Relaxed structures: C2/c Bi2Se3O10(100) on F-43m InP(111)B

2 cells of Bi2Se3O10(100) on 8 of InP(111)B, with [001] along [10-1]; the film is strained by +3.7% and −2.8% in the plane and −0.8% along its normal. The learned potential PET-MAD placed the film on the substrate, for up to three pairs of terminations. DFT then relaxed up to 6 Å on each side of the interface, with the rest of the substrate held and the rest of the film rigid, and the same atoms of each slab alone.

The interface (24 Bi, 56 In, 120 O, 56 P and 36 Se atoms), relaxed in r2SCAN+rVV10:
292
Lattice="8.3241 0 0 0 14.4177 0 0 0 60.48" pbc="T T F"
P 6.245 6.01 6.691
P 2.083 13.219 6.691
In 6.247 3.839 8.26
In 4.372 7.098 8.266
In 8.122 7.091 8.267
In 2.085 11.048 8.26
In 0.21 14.307 8.266
In 3.959 14.3 8.267
P 6.247 1.202 8.849
P 2.085 8.411 8.849
In 2.088 3.614 9.15
In 6.25 10.823 9.15
P 2.087 1.191 9.44
P 4.189 4.822 9.441
P 8.31 4.817 9.44
P 6.249 8.4 9.44
P 0.026 12.03 9.441
P 4.149 12.025 9.44
In 6.242 1.203 11.629
In 2.08 8.412 11.629
In 2.081 1.203 11.966
In 0.002 4.806 11.965
In 4.161 4.806 11.966
In 6.243 8.412 11.966
In 4.164 12.015 11.965
In 8.323 12.015 11.966
P 0 2.403 12.726
P 4.162 2.403 12.726
P 2.081 6.007 12.726
P 6.243 6.007 12.726
P 0 9.612 12.726
P 4.162 9.612 12.726
P 2.081 13.216 12.726
P 6.243 13.216 12.726
In 0 2.403 15.274
In 4.162 2.403 15.274
In 2.081 6.007 15.274
In 6.243 6.007 15.274
In 0 9.612 15.274
In 4.162 9.612 15.274
In 2.081 13.216 15.274
In 6.243 13.216 15.274
P 0 0 16.124
P 4.162 0 16.124
P 2.081 3.604 16.124
P 6.243 3.604 16.124
P 0 7.209 16.124
P 4.162 7.209 16.124
P 2.081 10.813 16.124
P 6.243 10.813 16.124
In 0 0 18.673
In 4.162 0 18.673
In 2.081 3.604 18.673
In 6.243 3.604 18.673
In 0 7.209 18.673
In 4.162 7.209 18.673
In 2.081 10.813 18.673
In 6.243 10.813 18.673
P 2.081 1.202 19.522
P 6.243 1.202 19.522
P 0 4.806 19.522
P 4.162 4.806 19.522
P 2.081 8.41 19.522
P 6.243 8.41 19.522
P 0 12.015 19.522
P 4.162 12.015 19.522
In 2.081 1.202 22.071
In 6.243 1.202 22.071
In 0 4.806 22.071
In 4.162 4.806 22.071
In 2.081 8.41 22.071
In 6.243 8.41 22.071
In 0 12.015 22.071
In 4.162 12.015 22.071
P 0 2.403 22.921
P 4.162 2.403 22.921
P 2.081 6.007 22.921
P 6.243 6.007 22.921
P 0 9.612 22.921
P 4.162 9.612 22.921
P 2.081 13.216 22.921
P 6.243 13.216 22.921
In 6.255 13.178 25.441
In 0.018 2.367 25.482
In 4.149 2.382 25.488
In 2.09 5.957 25.514
In 6.218 5.991 25.482
In 4.149 9.569 25.469
In 8.323 9.562 25.469
In 2.088 13.206 25.457
P 2.077 10.796 26.326
P 6.232 10.776 26.283
P 0.007 14.386 26.297
P 4.185 14.363 26.276
P 6.254 3.587 26.352
P 4.156 7.173 26.369
P 8.306 7.159 26.385
P 2.067 3.552 26.464
In 0.166 0.156 28.841
In 5.777 11.124 28.78
In 4.224 13.924 28.803
In 5.891 3.426 28.869
In 3.923 7.01 28.924
In 8.206 7.782 28.87
In 1.889 10.585 28.861
In 2.529 3.075 28.993
P 8.216 12.107 29.526
P 6.203 0.918 29.724
P 5.896 8.565 29.756
P 2.314 0.77 29.986
P 2.06 8.342 30.001
P 4.047 4.734 30.113
O 7.502 4.359 30.2
O 8.05 12.201 31.178
O 6.156 0.785 31.268
O 5.963 8.678 31.337
Se 7.131 3.373 31.542
Se 7.065 10.627 31.682
O 0.36 2.765 31.917
O 0.13 9.737 31.981
O 7.048 4.412 32.947
Se 3.835 0.93 33.241
Se 7.869 14.279 33.231
O 2.267 1.53 33.333
Se 7.87 7.116 33.318
Se 3.719 8.117 33.283
O 6.804 11.057 33.316
O 2.116 8.635 33.396
O 6.212 6.829 33.672
O 6.275 13.849 33.656
O 4.757 2.104 34.103
Bi 0.796 3.024 34.09
Bi 5.196 4.961 34.18
O 0.469 6.003 34.224
O 4.558 9.286 34.222
Bi 0.733 10.225 34.184
O 0.517 13.204 34.168
O 7.915 1.212 34.37
O 3.663 6.81 34.448
Bi 5.081 12.164 34.444
O 7.923 8.406 34.504
O 3.736 14.121 34.514
O 6.968 3.242 35.743
O 2.776 4.615 35.699
O 2.823 11.895 35.743
O 7.042 10.403 35.901
Bi 5.726 1.378 36.038
O 2.021 2.137 36.02
O 6.139 5.642 36.048
Bi 1.657 6.535 36.073
Bi 5.715 8.56 36.065
O 2.013 9.417 36.052
Bi 1.639 13.816 36.052
O 6.154 12.823 36.183
O 4.484 3.054 36.765
O 0.31 4.839 36.831
O 4.505 10.305 36.768
O 0.363 12.069 36.822
Se 2.796 3.34 36.914
Se 2.815 10.597 36.946
Se 6.996 4.476 36.988
Se 7.076 11.668 37.094
O 8.033 0.258 37.335
O 8.033 7.467 37.335
O 3.868 0.439 37.373
O 3.868 7.648 37.373
O 6.516 1.971 38.47
O 2.423 5.811 38.477
O 6.516 9.18 38.47
O 2.423 13.02 38.477
Se 7.916 1.149 38.722
Se 3.766 6.733 38.745
Se 7.916 8.357 38.722
Se 3.766 13.941 38.745
O 0.941 2.062 38.99
O 5.17 5.915 38.999
O 0.941 9.271 38.99
O 5.17 13.124 38.999
O 7.814 0.235 40.096
O 3.646 0.412 40.134
O 7.814 7.444 40.096
O 3.646 7.621 40.134
Se 4.755 3.389 40.49
Se 0.595 4.527 40.505
Se 4.755 10.598 40.49
Se 0.595 11.736 40.505
O 3.092 3.02 40.558
O 7.242 4.813 40.606
O 3.092 10.228 40.558
O 7.242 12.022 40.606
Bi 1.809 1.364 41.376
Bi 5.98 6.519 41.372
Bi 1.809 8.573 41.376
Bi 5.98 13.728 41.372
O 5.525 2.223 41.483
O 1.401 5.702 41.462
O 5.525 9.431 41.483
O 1.401 12.911 41.462
O 0.602 3.246 41.712
O 4.725 4.664 41.694
O 0.602 10.455 41.712
O 4.725 11.873 41.694
O 7.92 1.031 42.959
O 3.803 6.83 42.977
O 7.92 8.24 42.959
O 3.803 14.039 42.977
O 2.999 2.057 43.191
O 7.133 5.786 43.214
O 2.999 9.266 43.191
O 7.133 12.995 43.214
Bi 6.721 2.915 43.292
Bi 2.553 4.975 43.303
Bi 6.721 10.124 43.292
Bi 2.553 12.184 43.303
O 5.43 1.269 44.125
O 1.291 6.688 44.067
O 5.43 8.478 44.125
O 1.291 13.897 44.067
Se 3.769 0.894 44.185
Se 7.937 6.962 44.169
Se 3.769 8.103 44.185
Se 7.937 14.171 44.169
O 4.882 3.862 44.544
O 4.882 11.071 44.544
O 0.717 4.043 44.582
O 0.717 11.252 44.582
O 7.596 2.207 45.686
O 3.365 5.576 45.679
O 7.596 9.416 45.686
O 3.365 12.785 45.679
Se 4.765 4.753 45.931
Se 4.765 11.962 45.931
Se 0.615 3.128 45.954
Se 0.615 10.337 45.954
O 2.019 2.31 46.207
O 6.114 5.667 46.199
O 2.019 9.519 46.207
O 6.114 12.876 46.199
O 4.663 3.839 47.305
O 0.495 4.016 47.343
O 4.663 11.048 47.305
O 0.495 11.225 47.343
Se 1.419 6.962 47.69
Se 1.419 14.171 47.69
Se 5.695 0.845 47.779
O 4.006 1.155 47.812
Se 5.695 8.053 47.779
O 4.006 8.364 47.812
O 8.137 6.588 48.045
O 8.137 13.797 48.045
Bi 2.806 2.858 48.547
Bi 2.806 10.067 48.547
O 1.422 1.121 48.73
O 6.426 2.036 48.719
Bi 6.837 4.832 48.687
O 2.37 5.877 48.659
O 1.422 8.33 48.73
O 6.426 9.245 48.719
Bi 6.837 12.041 48.687
O 2.37 13.086 48.659
O 5.619 6.737 48.974
O 5.619 13.946 48.974
O 4.811 4.423 50.221
O 4.811 11.632 50.221
O 0.455 3.065 50.265
O 0.455 10.274 50.265
O 3.841 2.001 50.406
Bi 3.429 6.452 50.442
O 3.841 9.21 50.406
Bi 3.429 13.661 50.442
Bi 7.745 1.166 50.599
O 7.93 5.459 50.623
Bi 7.745 8.374 50.599
O 7.93 12.668 50.623
O 2.206 4.688 51.13
O 2.206 11.897 51.13
O 1.628 0.295 51.278
O 1.628 7.504 51.278
Se 4.629 3.147 51.417
Se 4.629 10.356 51.417
O 6.193 2.559 51.537
Se 0.577 4.335 51.471
O 6.193 9.768 51.537
Se 0.577 11.544 51.471
O 8.307 1.426 52.803
O 8.307 8.635 52.803
Se 1.449 0.607 52.984
Se 1.449 7.816 52.984
O 2.671 1.551 53.431
O 2.671 8.76 53.431
O 1.288 6.385 53.708
O 1.288 13.594 53.708

The strained slab of C2/c Bi2Se3O10(100) alone (24 Bi, 120 O and 36 Se atoms), relaxed in r2SCAN+rVV10:
180
Lattice="8.3241 0 0 0 14.4177 0 0 0 35.84" pbc="T T F"
O 5.943 3.132 6.653
O 7.572 12.354 6.7
O 7.548 5.385 6.829
O 5.757 10.264 6.896
Se 7.198 3.878 7.313
Se 7.138 10.948 7.359
O 0.252 2.929 7.479
O 0.112 9.888 7.524
O 2.403 9.017 8.672
O 2.303 1.728 8.752
Se 8.007 7.132 8.771
Se 3.951 8.391 8.835
Se 7.968 14.388 8.774
Se 3.871 1.151 8.863
O 6.907 3.988 9.028
O 6.973 11.238 9.07
O 6.327 14.001 9.089
O 6.366 6.829 9.169
O 0.65 5.974 9.581
O 0.634 13.274 9.61
Bi 0.765 3.107 9.727
Bi 0.818 10.26 9.717
Bi 5.118 5.086 9.828
Bi 5.136 12.247 9.799
O 4.679 2.306 9.851
O 4.742 9.518 9.866
O 8.035 1.219 10.01
O 3.73 7.11 10.019
O 8.225 8.321 10.082
O 3.724 14.295 10.056
O 2.918 4.739 11.276
O 2.932 11.951 11.298
O 2.115 2.231 11.565
O 7.105 3.136 11.566
O 6.139 5.579 11.643
Bi 1.665 6.653 11.555
O 2.139 9.441 11.55
O 7.141 10.32 11.573
O 6.169 12.772 11.595
Bi 1.697 13.859 11.569
Bi 5.685 1.422 11.716
Bi 5.701 8.622 11.744
O 0.386 4.899 12.2
O 0.411 12.092 12.181
O 4.517 3.108 12.497
Se 2.831 3.445 12.492
O 4.527 10.313 12.519
Se 2.844 10.649 12.499
Se 7.113 4.508 12.602
Se 7.136 11.712 12.575
O 8.015 0.238 12.926
O 8.015 7.447 12.926
O 3.851 0.419 12.964
O 3.851 7.627 12.964
O 6.498 1.951 14.061
O 2.405 5.791 14.067
O 6.498 9.16 14.061
O 2.405 13 14.067
Se 7.898 1.128 14.313
Se 3.749 6.713 14.336
Se 7.898 8.337 14.313
Se 3.749 13.921 14.336
O 0.924 2.042 14.58
O 5.153 5.894 14.589
O 0.924 9.251 14.58
O 5.153 13.103 14.589
O 7.796 0.215 15.687
O 3.628 0.392 15.725
O 7.796 7.423 15.687
O 3.628 7.601 15.725
O 3.075 2.999 16.149
Se 4.738 3.369 16.081
Se 0.577 4.506 16.096
O 3.075 10.208 16.149
Se 4.738 10.578 16.081
Se 0.577 11.715 16.096
O 7.225 4.793 16.197
O 7.225 12.002 16.197
Bi 1.792 1.343 16.966
Bi 5.963 6.499 16.962
Bi 1.792 8.552 16.966
Bi 5.963 13.708 16.962
O 5.508 2.202 17.074
O 1.384 5.681 17.053
O 5.508 9.411 17.074
O 1.384 12.89 17.053
O 0.585 3.226 17.303
O 4.707 4.644 17.285
O 0.585 10.435 17.303
O 4.707 11.853 17.285
O 7.902 1.011 18.55
O 7.902 8.22 18.55
O 3.786 6.81 18.567
O 3.786 14.019 18.567
O 2.982 2.037 18.781
O 7.115 5.766 18.804
O 2.982 9.246 18.781
O 7.115 12.975 18.804
Bi 6.703 2.895 18.883
Bi 2.535 4.954 18.893
Bi 6.703 10.104 18.883
Bi 2.535 12.163 18.893
O 5.413 1.249 19.715
O 1.274 6.668 19.657
O 5.413 8.458 19.715
O 1.274 13.876 19.657
Se 3.752 0.874 19.776
Se 7.92 6.942 19.76
Se 3.752 8.083 19.776
Se 7.92 14.15 19.76
O 4.864 3.842 20.135
O 4.864 11.051 20.135
O 0.7 4.023 20.172
O 0.7 11.232 20.172
O 7.578 2.187 21.276
O 3.348 5.556 21.27
O 7.578 9.396 21.276
O 3.348 12.764 21.27
Se 0.598 3.108 21.545
Se 4.747 4.733 21.521
Se 0.598 10.317 21.545
Se 4.747 11.942 21.521
O 2.002 2.29 21.798
O 6.097 5.647 21.789
O 2.002 9.499 21.798
O 6.097 12.856 21.789
O 4.645 3.819 22.895
O 0.477 3.996 22.934
O 4.645 11.028 22.895
O 0.477 11.205 22.934
Se 1.402 6.942 23.281
Se 1.402 14.151 23.281
Se 5.678 0.824 23.37
O 3.988 1.135 23.403
Se 5.678 8.033 23.37
O 3.988 8.344 23.403
O 8.12 6.568 23.635
O 8.12 13.777 23.635
Bi 2.789 2.838 24.138
Bi 2.789 10.047 24.138
O 2.353 5.857 24.25
O 2.353 13.066 24.25
O 1.404 1.101 24.321
O 6.409 2.016 24.31
Bi 6.82 4.812 24.277
O 1.404 8.309 24.321
O 6.409 9.225 24.31
Bi 6.82 12.021 24.277
O 5.602 6.717 24.564
O 5.602 13.926 24.564
O 4.794 4.402 25.812
O 4.794 11.611 25.812
O 0.437 3.045 25.856
O 0.437 10.254 25.856
O 3.823 1.981 25.997
Bi 3.411 6.432 26.032
O 3.823 9.19 25.997
Bi 3.411 13.641 26.032
Bi 7.728 1.145 26.189
O 7.913 5.439 26.214
Bi 7.728 8.354 26.189
O 7.913 12.648 26.214
O 2.189 4.668 26.721
O 2.189 11.877 26.721
O 1.61 0.275 26.869
O 1.61 7.484 26.869
Se 4.612 3.127 27.007
Se 4.612 10.336 27.007
O 6.176 2.538 27.128
Se 0.56 4.315 27.061
O 6.176 9.747 27.128
Se 0.56 11.524 27.061
O 8.29 1.406 28.393
O 8.29 8.615 28.393
Se 1.431 0.587 28.574
Se 1.431 7.796 28.574
O 2.653 1.53 29.021
O 2.653 8.739 29.021
O 1.27 6.364 29.298
O 1.27 13.573 29.298

The interface (24 Bi, 56 In, 120 O, 56 P and 36 Se atoms), relaxed in r2SCAN+rVV10:
292
Lattice="8.3241 0 0 0 14.4177 0 0 0 60.48" pbc="T T F"
In 4.173 2.575 7.648
In 2.248 5.921 7.646
In 6.102 5.916 7.646
In 0.011 9.783 7.648
In 1.94 13.124 7.646
In 6.41 13.13 7.646
P 0.015 0.289 7.763
P 1.844 3.461 7.759
P 6.506 3.456 7.762
P 0.013 7.205 7.831
P 4.177 7.498 7.763
P 2.344 10.665 7.762
P 6.006 10.67 7.759
P 4.175 14.414 7.831
In 2.071 3.595 10.348
In 6.234 10.804 10.348
In 0.009 0.018 10.351
In 4.172 -0.001 10.441
In 6.266 3.595 10.351
In 0.01 7.208 10.441
In 4.171 7.227 10.351
In 2.104 10.803 10.351
P 2.083 1.206 11.239
P 6.259 1.204 11.239
P 0.007 4.796 11.239
P 4.169 4.805 11.22
P 2.097 8.413 11.239
P 6.245 8.415 11.239
P 0.007 12.014 11.22
P 4.169 12.005 11.239
In 2.081 1.202 13.779
In 6.243 1.202 13.779
In 0 4.806 13.779
In 4.162 4.806 13.779
In 2.081 8.41 13.779
In 6.243 8.41 13.779
In 0 12.015 13.779
In 4.162 12.015 13.779
P 0 2.403 14.629
P 4.162 2.403 14.629
P 2.081 6.007 14.629
P 6.243 6.007 14.629
P 0 9.612 14.629
P 4.162 9.612 14.629
P 2.081 13.216 14.629
P 6.243 13.216 14.629
In 0 2.403 17.177
In 4.162 2.403 17.177
In 2.081 6.007 17.177
In 6.243 6.007 17.177
In 0 9.612 17.177
In 4.162 9.612 17.177
In 2.081 13.216 17.177
In 6.243 13.216 17.177
P 0 0 18.027
P 4.162 0 18.027
P 2.081 3.604 18.027
P 6.243 3.604 18.027
P 0 7.209 18.027
P 4.162 7.209 18.027
P 2.081 10.813 18.027
P 6.243 10.813 18.027
In 0 0 20.576
In 4.162 0 20.576
In 2.081 3.604 20.576
In 6.243 3.604 20.576
In 0 7.209 20.576
In 4.162 7.209 20.576
In 2.081 10.813 20.576
In 6.243 10.813 20.576
P 2.081 1.202 21.425
P 6.243 1.202 21.425
P 0 4.806 21.425
P 4.162 4.806 21.425
P 2.081 8.41 21.425
P 6.243 8.41 21.425
P 0 12.015 21.425
P 4.162 12.015 21.425
In 2.081 1.202 23.974
In 6.243 1.202 23.974
In 0 4.806 23.974
In 4.162 4.806 23.974
In 2.081 8.41 23.974
In 6.243 8.41 23.974
In 0 12.015 23.974
In 4.162 12.015 23.974
P 4.154 2.4 24.706
P 4.154 9.609 24.706
P 0.003 2.413 24.786
P 0.002 9.621 24.786
P 2.091 6.012 24.948
P 6.243 5.988 24.88
P 2.091 13.221 24.947
P 6.243 13.197 24.88
In 4.038 2.396 27.198
In 4.038 9.604 27.198
In 0.105 2.595 27.315
In 0.105 9.803 27.315
In 6.194 5.919 27.469
In 6.194 13.128 27.47
In 2.237 5.839 27.593
In 2.237 13.047 27.592
P 0.054 0.05 27.942
P 0.053 7.258 27.943
P 6.165 3.418 28.246
P 6.165 10.627 28.246
P 4.266 0.098 28.378
P 4.266 7.307 28.377
P 2.154 3.484 28.529
P 2.154 10.693 28.529
O 8.189 0.572 29.617
O 8.187 7.779 29.618
In 5.487 1.677 30.118
In 5.488 8.885 30.118
O 7.446 5.354 30.576
O 7.443 12.567 30.575
Se 0.133 13.781 30.85
O 1.722 6.2 30.916
Se 0.134 6.571 30.85
O 1.721 13.407 30.916
O 8.223 0.232 32.246
O 8.223 7.438 32.247
Se 1.027 3.418 32.332
Se 1.028 10.625 32.332
Se 5.194 4.584 32.386
O 3.6 5.114 32.42
Se 5.193 11.792 32.388
O 3.599 12.322 32.423
O 7.727 2.994 32.518
O 7.728 10.201 32.517
Bi 6.32 1.33 33.136
Bi 6.32 8.538 33.136
O 1.951 2.282 33.22
O 1.952 9.489 33.22
O 6.032 5.764 33.31
O 6.031 12.974 33.311
Bi 2.169 6.569 33.444
Bi 2.167 13.777 33.444
O 5.158 3.335 33.61
O 1.018 4.695 33.556
O 5.158 10.542 33.612
O 1.019 11.902 33.557
O 4.201 0.972 34.76
O 4.202 8.182 34.76
O 0.161 6.731 34.959
O 0.16 13.94 34.961
O 7.683 2.043 35.131
O 3.413 5.732 35.147
O 7.683 9.252 35.13
O 3.413 12.941 35.147
Bi 3.021 2.885 35.175
Bi 7.131 4.944 35.188
Bi 3.021 10.093 35.175
Bi 7.131 12.153 35.188
O 1.81 1.154 35.838
O 1.81 8.363 35.837
O 5.878 6.611 35.976
Se 4.218 6.958 36.039
O 5.877 13.819 35.975
Se 4.217 14.166 36.039
Se 0.118 0.9 36.076
Se 0.118 8.109 36.074
O 1.116 3.803 36.434
O 1.116 11.012 36.434
O 5.276 3.984 36.472
O 5.276 11.193 36.472
O 3.83 2.148 37.575
O 7.923 5.517 37.569
O 3.83 9.357 37.575
O 7.923 12.726 37.569
Se 5.174 3.069 37.844
Se 0.999 4.694 37.821
Se 5.174 10.278 37.844
Se 0.999 11.903 37.821
O 6.577 2.252 38.097
O 2.349 5.608 38.088
O 6.577 9.46 38.097
O 2.349 12.817 38.088
O 0.897 3.78 39.195
O 5.053 3.958 39.233
O 0.897 10.989 39.195
O 5.053 11.166 39.233
Se 2.002 0.864 39.604
Se 6.162 6.935 39.589
Se 2.002 8.072 39.604
Se 6.162 14.144 39.589
O 0.326 1.15 39.705
O 4.5 6.565 39.657
O 0.326 8.359 39.705
O 4.5 13.774 39.657
Bi 7.388 2.856 40.47
Bi 3.217 4.909 40.475
Bi 7.388 10.065 40.47
Bi 3.217 12.118 40.475
O 2.809 2.038 40.561
O 6.933 5.768 40.582
O 2.809 9.247 40.561
O 6.933 12.977 40.582
O 6.132 1.001 40.793
O 2.01 6.792 40.811
O 6.132 8.21 40.793
O 2.01 14.001 40.811
O 5.211 3.167 42.075
O 1.003 4.577 42.058
O 5.211 10.376 42.075
O 1.003 11.786 42.058
O 0.216 2.123 42.312
O 4.407 5.603 42.289
O 0.216 9.332 42.312
O 4.407 12.812 42.289
Bi 3.96 1.311 42.401
Bi 8.128 6.461 42.391
Bi 3.96 8.52 42.401
Bi 8.128 13.669 42.391
O 2.698 3.024 43.165
O 6.838 4.815 43.223
O 2.698 10.233 43.165
O 6.838 12.024 43.223
Se 1.021 3.299 43.268
Se 5.177 4.44 43.284
Se 1.021 10.507 43.268
Se 5.177 11.649 43.284
O 6.289 0.199 43.643
O 6.289 7.408 43.643
O 2.125 0.38 43.681
O 2.125 7.589 43.681
O 4.772 1.912 44.778
O 0.679 5.753 44.784
O 4.772 9.121 44.778
O 0.679 12.961 44.784
Se 6.172 1.09 45.03
Se 6.172 8.299 45.03
Se 2.023 6.674 45.053
Se 2.023 13.883 45.053
O 7.522 2.004 45.297
O 3.427 5.856 45.306
O 7.522 9.213 45.297
O 3.427 13.065 45.306
O 6.07 0.176 46.404
O 1.902 0.353 46.442
O 6.07 7.385 46.404
O 1.902 7.562 46.442
Se 2.827 3.299 46.789
Se 2.827 10.508 46.789
Se 7.103 4.39 46.878
O 5.413 4.701 46.911
Se 7.103 11.599 46.878
O 5.413 11.91 46.911
O 1.221 2.925 47.144
O 1.221 10.133 47.144
Bi 4.214 6.404 47.646
Bi 4.214 13.613 47.646
Bi 8.245 1.169 47.785
O 3.777 2.214 47.758
O 2.829 4.666 47.829
O 7.834 5.581 47.818
Bi 8.245 8.377 47.785
O 3.777 9.423 47.758
O 2.829 11.875 47.829
O 7.834 12.79 47.818
O 7.027 3.074 48.073
O 7.027 10.283 48.073
O 6.218 0.759 49.32
O 6.218 7.968 49.32
O 1.862 6.611 49.364
O 1.862 13.82 49.364
Bi 4.836 2.789 49.54
O 5.248 5.547 49.505
Bi 4.836 9.998 49.54
O 5.248 12.756 49.505
O 1.014 1.796 49.722
Bi 0.829 4.711 49.698
O 1.014 9.005 49.722
Bi 0.829 11.92 49.698
O 3.614 1.025 50.229
O 3.614 8.234 50.229
O 3.035 3.841 50.377
O 3.035 11.05 50.377
Se 6.037 6.692 50.515
Se 6.037 13.901 50.515
Se 1.984 0.671 50.57
O 7.601 6.104 50.636
Se 1.984 7.88 50.57
O 7.601 13.313 50.636
O 1.391 4.971 51.901
O 1.391 12.18 51.901
Se 2.856 4.153 52.083
Se 2.856 11.361 52.083
O 4.078 5.096 52.53
O 4.078 12.305 52.53
O 2.695 2.721 52.806
O 2.695 9.93 52.806
